Relaxed structures: R-3c Al2O3(0001) on R-3m Ba3V2O8(0001)

4 cells of Al2O3(0001) on 3 of Ba3V2O8(0001), with [1-210] along [10-10]; the film is strained by +4.9% and +4.9% in the plane and −2.1% along its normal. The learned potential PET-MAD placed the film on the substrate, for up to three pairs of terminations. DFT then relaxed up to 6 Å on each side of the interface, with the rest of the substrate held and the rest of the film rigid, and the same atoms of each slab alone.

The interface (64 Al, 27 Ba, 168 O and 18 V atoms), relaxed in r2SCAN+rVV10:
277
Lattice="0 9.9606 0 -8.6261 -4.9803 0 0 0 50.4" pbc="T T F"
Ba -5.745 -0.002 6.864
Ba -8.62 4.979 6.864
Ba -2.87 4.979 6.864
O -7.123 -2.504 7.327
O -2.897 0.064 7.313
O -7.234 2.442 7.323
O -1.483 2.442 7.323
O -4.248 2.477 7.327
O -5.773 5.044 7.313
O -0.022 5.044 7.313
O -4.359 7.423 7.323
O -1.373 7.457 7.327
V -2.875 1.658 7.914
V -5.75 6.638 7.914
V 0.001 6.638 7.914
O -5.752 -0.006 9.331
O -2.876 4.974 9.331
O -0.001 9.954 9.331
Ba -8.625 -1.654 9.404
Ba -2.874 -1.654 9.404
Ba -5.75 3.327 9.404
O -8.625 1.642 9.626
O -2.874 1.642 9.626
O -5.749 6.622 9.626
V -5.751 0 11.041
V 0 0 11.041
V -2.876 4.98 11.041
O -7.15 -0.808 11.608
O -4.352 -0.808 11.608
O -1.399 -0.808 11.608
O -5.751 1.616 11.608
O 0 1.615 11.608
O -7.227 4.173 11.608
O -4.274 4.173 11.608
O -1.476 4.173 11.608
O -2.875 6.596 11.608
Ba -5.751 -3.32 12.182
Ba -2.875 1.66 12.182
Ba 0 6.64 12.182
Ba -2.875 -1.66 13.814
Ba -5.751 3.32 13.814
Ba 0 3.32 13.814
O -7.227 -4.173 14.388
O -5.751 -1.615 14.388
O -7.15 0.808 14.388
O -4.352 0.808 14.388
O -1.399 0.808 14.388
O -2.875 3.365 14.388
O -4.274 5.788 14.388
O -1.476 5.788 14.388
O 0 8.345 14.388
V -5.751 0 14.971
V 0 0 14.971
V -2.875 4.98 14.971
O -2.875 -1.66 16.416
O -5.751 3.32 16.416
O 0 3.32 16.416
Ba -5.751 -3.32 16.546
Ba -2.875 1.66 16.546
Ba 0 6.64 16.546
O -5.751 0 16.675
O 0 0 16.675
O -2.875 4.98 16.675
V -2.875 -1.66 18.12
V -5.751 3.32 18.12
V 0 3.32 18.12
O -7.227 -2.468 18.703
O -4.274 -2.468 18.703
O -2.875 -0.045 18.703
O -7.15 2.512 18.703
O -4.352 2.512 18.703
O -1.399 2.512 18.703
O -5.751 4.936 18.703
O 0 4.936 18.703
O -1.476 7.493 18.703
Ba -5.751 0 19.278
Ba 0 0 19.278
Ba -2.875 4.98 19.278
Ba -5.751 -3.32 20.909
Ba -2.875 1.66 20.909
Ba 0 6.64 20.909
O -7.227 -0.852 21.483
O -4.274 -0.852 21.483
O -1.476 -0.852 21.483
O -5.751 1.705 21.483
O 0 1.705 21.483
O -7.15 4.128 21.483
O -4.352 4.128 21.483
O -1.399 4.128 21.483
O -2.875 6.685 21.483
V -2.875 -1.66 22.051
V -5.751 3.32 22.059
V 0 3.32 22.056
Ba -5.801 0.056 23.645
O -8.23 1.468 23.591
O -2.906 2.099 23.591
Ba -2.896 4.909 23.645
Ba -8.553 4.999 23.645
O -6.115 6.394 23.591
O -2.875 -1.66 23.731
O -0.001 3.32 23.747
O -5.75 3.32 23.75
V -8.578 1.638 25.253
V -2.878 1.714 25.253
V -5.793 6.612 25.252
O -5.726 -1.716 25.596
O -4.239 0.825 25.643
O -1.498 0.839 25.598
O -4.343 5.877 25.641
O -1.399 5.861 25.598
O -0.041 8.242 25.642
O -7.078 -4.082 26.29
Ba -8.624 -1.658 26.3
Ba -2.874 -1.659 26.317
O -7.299 0.893 26.29
O -2.871 3.194 26.29
Ba -5.749 3.322 26.351
Al -7.172 -4.126 28.117
Al -7.213 0.834 28.117
Al -2.861 3.299 28.117
O -7.197 -0.88 28.59
O -5.753 1.743 28.597
O -0.038 1.698 28.59
O -7.114 4.116 28.598
O -4.379 4.109 28.597
O -1.385 4.17 28.59
O -5.727 -3.266 28.666
O -4.351 -0.85 28.651
O -1.435 -0.782 28.651
O -2.839 1.619 28.666
O -2.833 6.619 28.651
O -0.053 6.636 28.666
Al -2.873 -1.658 29.333
Al -4.34 0.842 29.393
Al -8.601 3.344 29.394
Al -4.304 5.783 29.394
Al -8.624 -1.658 29.539
Al -5.776 -1.639 29.657
Al -1.405 0.847 29.657
Al -1.438 5.779 29.657
Al -5.748 3.323 29.797
O -7.292 -2.398 30.736
O -2.955 -0.065 30.667
O -5.645 0.085 30.714
O -4.322 2.33 30.738
O -1.305 2.54 30.735
O -7.322 2.583 30.739
O -0.022 4.846 30.735
O -8.605 4.852 30.714
O -2.996 5.031 30.714
O -5.602 5.055 30.738
O -4.211 7.436 30.667
O -1.453 7.579 30.667
Al -7.182 -4.127 31.525
Al -7.207 0.826 31.525
Al -2.857 3.308 31.525
Al -2.873 -1.657 31.736
Al -4.356 0.852 32.042
Al -8.584 3.353 32.043
Al -4.305 5.764 32.043
Al -8.624 -1.658 32.092
O -8.497 -3.393 32.866
O -5.876 -3.39 32.866
O -4.184 -0.903 32.866
O -1.563 -0.9 32.866
O -7.185 -0.679 32.866
O -8.497 1.587 32.866
O -5.876 1.59 32.866
O -2.872 1.811 32.866
O -4.184 4.078 32.866
O -1.563 4.08 32.866
O -7.185 4.301 32.866
O -2.872 6.791 32.866
Al -5.749 -1.658 33.659
Al -1.436 0.833 33.659
Al -5.749 3.323 33.659
Al -1.436 5.813 33.659
Al -7.186 -4.148 34.188
Al -2.873 -1.657 34.188
Al -7.186 0.833 34.188
Al -2.873 3.323 34.188
O -7.058 -2.413 34.979
O -4.438 -2.415 34.979
O -5.749 -0.145 34.98
O -2.745 0.077 34.979
O -0.124 0.075 34.979
O -1.436 2.345 34.98
O -7.058 2.567 34.979
O -4.438 2.565 34.979
O -5.749 4.836 34.98
O -2.745 5.057 34.979
O -0.124 5.055 34.979
O -1.436 7.326 34.98
Al -8.623 -1.659 35.772
Al -4.31 0.832 35.772
Al -8.623 3.322 35.772
Al -4.31 5.812 35.772
Al -5.748 -1.659 36.301
Al -1.435 0.832 36.301
Al -5.748 3.322 36.301
Al -1.435 5.812 36.301
O -8.623 -3.169 37.093
O -7.314 -0.9 37.093
O -4.31 -0.679 37.093
O -5.621 1.587 37.093
O -3.001 1.59 37.093
O -8.623 1.811 37.093
O -7.314 4.08 37.093
O -1.308 4.078 37.093
O -4.31 4.301 37.093
O -5.621 6.568 37.093
O -3.001 6.57 37.093
O -1.308 9.058 37.093
Al -7.186 -4.148 37.885
Al -2.873 -1.658 37.885
Al -7.186 0.833 37.885
Al -2.873 3.323 37.885
Al -8.624 -1.657 38.415
Al -4.311 0.833 38.415
Al -8.624 3.323 38.415
Al -4.311 5.813 38.415
O -8.496 -4.904 39.206
O -7.186 -2.635 39.207
O -4.183 -2.413 39.206
O -2.873 -0.145 39.207
O -8.496 0.077 39.206
O -5.875 0.075 39.206
O -7.186 2.345 39.207
O -4.183 2.567 39.206
O -1.562 2.565 39.206
O -2.873 4.836 39.207
O -5.875 5.055 39.206
O -1.562 7.546 39.206
Al -5.748 -1.658 40.015
Al -1.435 0.832 40.015
Al -5.748 3.322 40.015
Al -1.435 5.812 40.015
Al -7.186 -4.148 40.488
Al -2.873 -1.658 40.488
Al -7.186 0.832 40.488
Al -2.873 3.322 40.488
O -5.763 -3.198 41.346
O -7.075 -0.873 41.35
O -4.407 -0.902 41.349
O -1.45 -0.708 41.346
O -2.762 1.618 41.35
O -0.093 1.588 41.349
O -5.763 1.782 41.346
O -7.075 4.108 41.35
O -4.407 4.078 41.349
O -1.45 4.272 41.346
O -2.762 6.598 41.35
O -0.093 6.568 41.349
Al -8.625 -1.658 42.343
Al -4.311 0.833 42.343
Al -8.625 3.323 42.343
Al -4.311 5.813 42.343
Al -5.749 -1.658 42.627
Al -1.436 0.832 42.627
Al -5.749 3.323 42.627
Al -1.436 5.813 42.627
O -7.228 -2.425 43.425
O -5.675 0.007 43.426
O -2.915 0.065 43.425
O -4.348 2.423 43.427
O -1.362 2.497 43.426
O -7.228 2.555 43.425
O -0.035 4.914 43.427
O -5.675 4.987 43.426
O -2.915 5.045 43.425
O -4.348 7.404 43.427
O -1.362 7.477 43.426
O -0.035 9.894 43.427
Al -7.189 -4.148 43.518
Al -2.876 -1.658 43.518
Al -7.189 0.832 43.518
Al -2.876 3.322 43.518

The strained slab of R-3c Al2O3(0001) alone (64 Al and 96 O atoms), relaxed in r2SCAN+rVV10:
160
Lattice="0 9.9606 0 -8.6261 -4.9803 0 0 0 28" pbc="T T F"
Al -7.185 -4.146 6.585
O -5.713 -3.249 6.61
Al -2.872 -1.656 6.585
O -7.144 -0.889 6.61
O -4.384 -0.829 6.61
O -1.4 -0.759 6.61
Al -7.185 0.835 6.585
O -2.831 1.602 6.61
O -5.713 1.731 6.61
O -0.071 1.661 6.61
Al -2.872 3.325 6.584
O -7.144 4.092 6.61
O -4.384 4.151 6.61
O -1.4 4.221 6.61
O -2.831 6.582 6.61
O -0.071 6.641 6.61
Al -8.622 -1.656 7.396
Al -4.309 0.835 7.396
Al -8.622 3.325 7.396
Al -4.309 5.815 7.396
Al -5.747 -1.656 7.677
Al -1.434 0.835 7.677
Al -5.747 3.325 7.677
Al -1.434 5.815 7.677
O -7.298 -2.441 8.687
O -8.604 -0.116 8.687
O -2.985 0.049 8.687
O -5.652 0.081 8.687
O -4.291 2.374 8.687
O -7.299 2.539 8.687
O -1.338 2.571 8.687
O -8.604 4.864 8.687
O -2.985 5.029 8.687
O -5.652 5.061 8.687
O -4.29 7.354 8.687
O -1.338 7.551 8.687
Al -7.185 -4.146 9.556
Al -2.872 -1.656 9.556
Al -7.184 0.834 9.556
Al -2.872 3.325 9.556
Al -8.622 -1.656 10.012
Al -4.309 0.835 10.012
Al -8.622 3.325 10.012
Al -4.309 5.815 10.012
O -8.495 -3.391 10.832
O -5.875 -3.388 10.831
O -4.182 -0.901 10.832
O -1.562 -0.898 10.831
O -7.184 -0.677 10.831
O -8.495 1.589 10.832
O -5.875 1.592 10.831
O -2.871 1.813 10.831
O -4.182 4.08 10.832
O -1.562 4.082 10.831
O -7.184 4.303 10.831
O -2.871 6.793 10.831
Al -5.747 -1.656 11.624
Al -1.434 0.835 11.624
Al -5.747 3.325 11.624
Al -1.434 5.815 11.624
Al -7.184 -4.146 12.153
Al -2.872 -1.655 12.153
Al -7.184 0.835 12.153
Al -2.872 3.325 12.153
O -7.057 -2.412 12.945
O -4.436 -2.413 12.944
O -5.747 -0.143 12.945
O -2.744 0.079 12.945
O -0.123 0.077 12.944
O -1.434 2.347 12.945
O -7.057 2.569 12.945
O -4.436 2.567 12.944
O -5.747 4.838 12.945
O -2.744 5.059 12.945
O -0.123 5.057 12.944
O -1.434 7.328 12.945
Al -8.622 -1.657 13.737
Al -4.309 0.834 13.737
Al -8.622 3.324 13.737
Al -4.309 5.814 13.737
Al -5.746 -1.656 14.266
Al -1.433 0.834 14.266
Al -5.746 3.324 14.266
Al -1.433 5.814 14.266
O -8.621 -3.167 15.058
O -7.313 -0.898 15.058
O -4.308 -0.677 15.058
O -5.62 1.589 15.058
O -2.999 1.592 15.058
O -8.621 1.813 15.058
O -7.313 4.082 15.058
O -1.307 4.08 15.058
O -4.308 4.303 15.058
O -5.62 6.57 15.058
O -2.999 6.572 15.058
O -1.307 9.06 15.058
Al -7.185 -4.146 15.851
Al -2.872 -1.656 15.851
Al -7.185 0.835 15.851
Al -2.872 3.325 15.851
Al -8.622 -1.655 16.38
Al -4.309 0.835 16.38
Al -8.622 3.325 16.38
Al -4.309 5.815 16.38
O -8.495 -4.902 17.172
O -7.185 -2.633 17.172
O -4.181 -2.411 17.172
O -2.872 -0.143 17.172
O -8.495 0.079 17.172
O -5.874 0.077 17.171
O -7.185 2.347 17.172
O -4.181 2.569 17.172
O -1.561 2.567 17.171
O -2.872 4.838 17.172
O -5.874 5.057 17.171
O -1.561 7.548 17.171
Al -5.747 -1.656 17.981
Al -1.433 0.834 17.981
Al -5.747 3.324 17.981
Al -1.433 5.814 17.981
Al -7.184 -4.146 18.454
Al -2.871 -1.656 18.454
Al -7.184 0.834 18.454
Al -2.871 3.324 18.454
O -5.762 -3.196 19.312
O -7.074 -0.871 19.315
O -4.405 -0.901 19.315
O -1.449 -0.706 19.312
O -2.76 1.62 19.315
O -0.092 1.59 19.315
O -5.762 1.784 19.312
O -7.074 4.11 19.315
O -4.405 4.08 19.315
O -1.449 4.274 19.312
O -2.76 6.6 19.315
O -0.092 6.57 19.315
Al -8.623 -1.656 20.309
Al -4.31 0.835 20.309
Al -8.623 3.325 20.309
Al -4.31 5.815 20.309
Al -5.748 -1.656 20.593
Al -1.435 0.834 20.593
Al -5.748 3.325 20.593
Al -1.435 5.815 20.593
O -7.227 -2.423 21.39
O -5.673 0.008 21.392
O -2.913 0.067 21.39
O -4.346 2.425 21.393
O -1.36 2.499 21.392
O -7.227 2.557 21.39
O -0.033 4.916 21.393
O -5.673 4.989 21.392
O -2.913 5.047 21.39
O -4.346 7.406 21.393
O -1.36 7.479 21.392
O -0.033 9.896 21.393
Al -7.188 -4.146 21.483
Al -2.874 -1.656 21.483
Al -7.188 0.834 21.483
Al -2.874 3.324 21.483
